Relaxed point defects in BeGeSb2 (I-42d)

Each is one defect in a periodic cell, named by the atoms that it adds and removes. Nearby atoms may have rearranged, and its site needn't be the most stable one. Unless it was free, the lattice is the bulk crystal's, which may come from another functional.

One interstitial Se atom (Be12Ge12Sb24Se, charge -2), loosely relaxed in r2SCAN+rVV10:
49
Lattice="2.9228 -8.7683 -5.872 2.9228 8.7683 -5.872 8.7683 -2.9228 5.872" pbc="T T T"
Be 5.89 -0.046 -11.681
Be 5.85 -2.978 -8.836
Ge 8.788 -0.013 -8.787
Sb 4.447 1.663 -7.46
Sb 7.272 -1.672 -7.337
Sb 4.478 -4.168 -7.247
Be 2.996 2.902 -6.005
Ge 5.942 -5.83 -5.86
Be 8.776 -2.949 -5.927
Ge 5.818 0.033 -5.904
Be 3.03 -2.874 -5.823
Ge 11.643 -0.111 -5.704
Sb 7.516 1.488 -4.467
Sb 4.205 4.359 -4.471
Sb 4.274 -7.313 -4.43
Sb 7.674 -4.506 -4.36
Sb 13.353 -4.412 -4.395
Sb 4.131 -1.331 -4.368
Sb 9.962 -1.53 -4.33
Ge 5.867 -2.916 -3.168
Be 3.012 -5.829 -2.999
Ge 5.871 2.957 -2.996
Ge 11.696 -2.965 -2.949
Be 2.779 0.022 -2.933
Be 8.72 0.001 -2.947
Ge 11.682 2.905 -2.95
Be 9.401 -6.604 -2.602
Ge 11.02 -8.174 -2.284
Sb 7.259 -1.329 -1.564
Sb 4.275 1.316 -1.629
Sb 7.352 4.727 -1.637
Sb 10.333 -4.71 -1.516
Sb 4.451 -4.512 -1.535
Sb 10.189 1.28 -1.474
Sb 7.402 -7.221 -1.425
Sb 1.443 -1.312 -1.449
Sb 10.219 -10.465 -1.29
Ge 8.833 -3.028 -0.208
Be 5.75 0.021 -0.222
Be 5.912 -5.815 -0.068
Ge 8.748 3.078 -0.13
Ge 2.978 -2.924 -0.013
Sb 6.622 2.002 0.917
Sb 10.57 -1.633 1.212
Sb 7.195 -4.349 1.412
Sb 4.612 -1.372 1.4
Se 8.357 -0.233 1.357
Sb 10.434 -7.297 1.465
Be 5.959 -2.802 2.831

One interstitial Se atom (Be12Ge12Sb24Se), loosely relaxed in r2SCAN+rVV10:
49
Lattice="2.9228 -8.7683 -5.872 2.9228 8.7683 -5.872 8.7683 -2.9228 5.872" pbc="T T T"
Se 5.969 1.099 -10
Be 5.827 -2.916 -8.87
Be 5.584 2.895 -8.716
Sb 4.376 -4.2 -7.38
Sb 7.271 -1.586 -7.413
Sb 4.21 1.648 -7.188
Ge 6.103 -5.704 -6.11
Be 8.833 -2.782 -5.972
Be 2.953 -2.916 -5.886
Ge 5.844 0.046 -5.891
Ge 5.812 5.819 -5.905
Sb 13.205 -4.489 -4.472
Sb 7.646 -4.254 -4.463
Sb 4.243 -1.464 -4.427
Sb 10.125 -1.428 -4.429
Sb 7.523 1.455 -4.436
Sb 4.174 4.37 -4.421
Sb 5.338 -6.668 -3.85
Be 8.756 -5.861 -2.972
Ge 5.858 -2.972 -2.975
Be 2.915 -0.022 -2.979
Be 8.793 -0.021 -2.979
Ge 5.863 2.921 -3.024
Be 8.754 5.801 -2.993
Ge 11.676 -2.948 -2.928
Ge 6.164 -8.914 -2.804
Sb 4.448 1.237 -1.579
Sb 10.152 -10.398 -1.539
Sb 4.358 -4.647 -1.498
Sb 10.222 -4.594 -1.475
Sb 7.332 -1.324 -1.518
Sb 10.18 1.303 -1.474
Sb 7.271 4.567 -1.523
Sb 1.473 -1.219 -1.415
Sb 7.467 -7.165 -1.322
Be 5.851 -0.076 -0.074
Be 11.508 5.808 -0.093
Be 5.885 -5.879 -0.029
Ge 8.757 -2.954 -0.016
Ge 8.625 2.867 -0.039
Ge 8.932 -8.749 0.103
Be 11.547 0.03 0.069
Sb 4.616 -1.57 1.382
Sb 7.048 1.389 1.444
Sb 7.12 -4.405 1.458
Sb 10.348 -1.477 1.487
Sb 10.462 -7.2 1.557
Ge 8.726 -0.011 2.922
Ge 8.757 -5.784 2.973

One interstitial Se atom (Be12Ge12Sb24Se, charge +2), loosely relaxed in r2SCAN+rVV10:
49
Lattice="2.9228 -8.7683 -5.872 2.9228 8.7683 -5.872 8.7683 -2.9228 5.872" pbc="T T T"
Be 5.78 -2.799 -8.77
Sb 4.389 -4.216 -7.356
Sb 4.397 1.656 -7.371
Sb 7.293 -1.563 -7.282
Ge 5.852 -5.807 -5.87
Be 8.742 -2.884 -5.891
Be 8.749 2.875 -5.89
Ge 5.781 0.007 -5.826
Se 2.549 4.439 -5.097
Sb 4.215 -7.267 -4.399
Sb 7.507 -4.37 -4.419
Sb 13.324 -4.225 -4.381
Sb 4.164 -1.505 -4.406
Sb 10.048 -1.444 -4.437
Sb 7.515 1.444 -4.375
Sb 4.811 4.838 -4.036
Be 8.778 -5.857 -2.983
Be 2.91 -5.809 -2.957
Ge 5.84 -2.944 -2.984
Be 8.687 -0.152 -2.978
Ge 5.846 -8.731 -2.942
Ge 11.631 -2.875 -2.931
Be 2.899 -0.061 -2.939
Ge 5.939 2.826 -2.808
Sb 10.053 1.443 -1.671
Sb 10.224 -10.371 -1.471
Sb 7.316 -7.114 -1.482
Sb 4.4 -4.589 -1.489
Sb 10.204 -4.576 -1.5
Sb 7.252 -1.327 -1.468
Sb 4.305 1.272 -1.464
Sb 1.43 -1.262 -1.429
Sb 7.298 4.654 -1.446
Be 11.679 -5.85 -0.065
Ge 8.637 -3.045 -0.057
Ge 3.145 -2.743 -0.111
Be 11.438 -0.416 -0.102
Be 5.885 0.086 -0.058
Be 11.691 -11.609 -0.007
Ge 8.758 -8.745 -0.017
Ge 8.757 3.057 0.032
Sb 10.408 -7.297 1.434
Sb 7.165 1.488 1.433
Sb 7.037 -4.429 1.456
Sb 10.224 -1.696 1.481
Sb 4.678 -1.325 1.502
Ge 8.8 -5.786 2.862
Be 5.86 -2.903 2.922
Ge 8.767 -0.003 2.901

One interstitial Se atom (Be12Ge12Sb24Se, charge +1, atomic moments summing to 0.6 μB), loosely relaxed in r2SCAN+rVV10:
49
Lattice="2.9228 -8.7683 -5.872 2.9228 8.7683 -5.872 8.7683 -2.9228 5.872" pbc="T T T"
Be 5.625 -2.928 -8.853
Sb 7.262 -1.674 -7.39
Sb 4.316 -4.226 -7.302
Sb 4.331 1.708 -7.344
Be 2.927 -8.714 -5.867
Ge 5.84 -5.808 -5.868
Be 8.752 -2.944 -5.942
Ge 5.732 -0.017 -5.934
Ge 11.664 0.007 -5.888
Be 8.754 2.889 -5.914
Se 2.867 4.628 -4.923
Sb 9.977 -1.44 -4.472
Sb 7.457 1.397 -4.504
Sb 4.212 -7.276 -4.4
Sb 7.493 -4.365 -4.425
Sb 4.147 -1.479 -4.419
Sb 13.28 -4.186 -4.337
Sb 5.108 4.916 -3.868
Be 8.619 -0.091 -3.059
Ge 5.848 -8.764 -2.964
Be 2.886 -5.825 -2.961
Be 8.77 -5.843 -2.978
Ge 5.822 -2.925 -2.997
Be 2.854 -0.042 -2.953
Ge 11.568 -2.818 -2.926
Ge 11.655 2.893 -2.949
Ge 6.007 2.732 -2.791
Sb 10.046 1.252 -1.647
Sb 10.213 -10.404 -1.455
Sb 7.308 -7.13 -1.496
Sb 4.397 -4.585 -1.516
Sb 10.175 -4.541 -1.481
Sb 7.247 -1.306 -1.493
Sb 4.288 1.262 -1.465
Sb 1.411 -1.31 -1.434
Sb 7.38 4.541 -1.399
Ge 3.208 -2.713 -0.123
Be 11.403 -0.17 -0.112
Be 5.913 0.126 -0.062
Be 11.625 -5.837 -0.029
Ge 8.648 -2.986 -0.024
Ge 8.882 2.968 0.044
Sb 10.37 -7.298 1.447
Sb 7.189 1.523 1.442
Sb 7.06 -4.439 1.471
Sb 10.268 -1.578 1.461
Sb 4.745 -1.291 1.488
Be 5.849 -2.927 2.926
Ge 8.733 -0.009 2.925
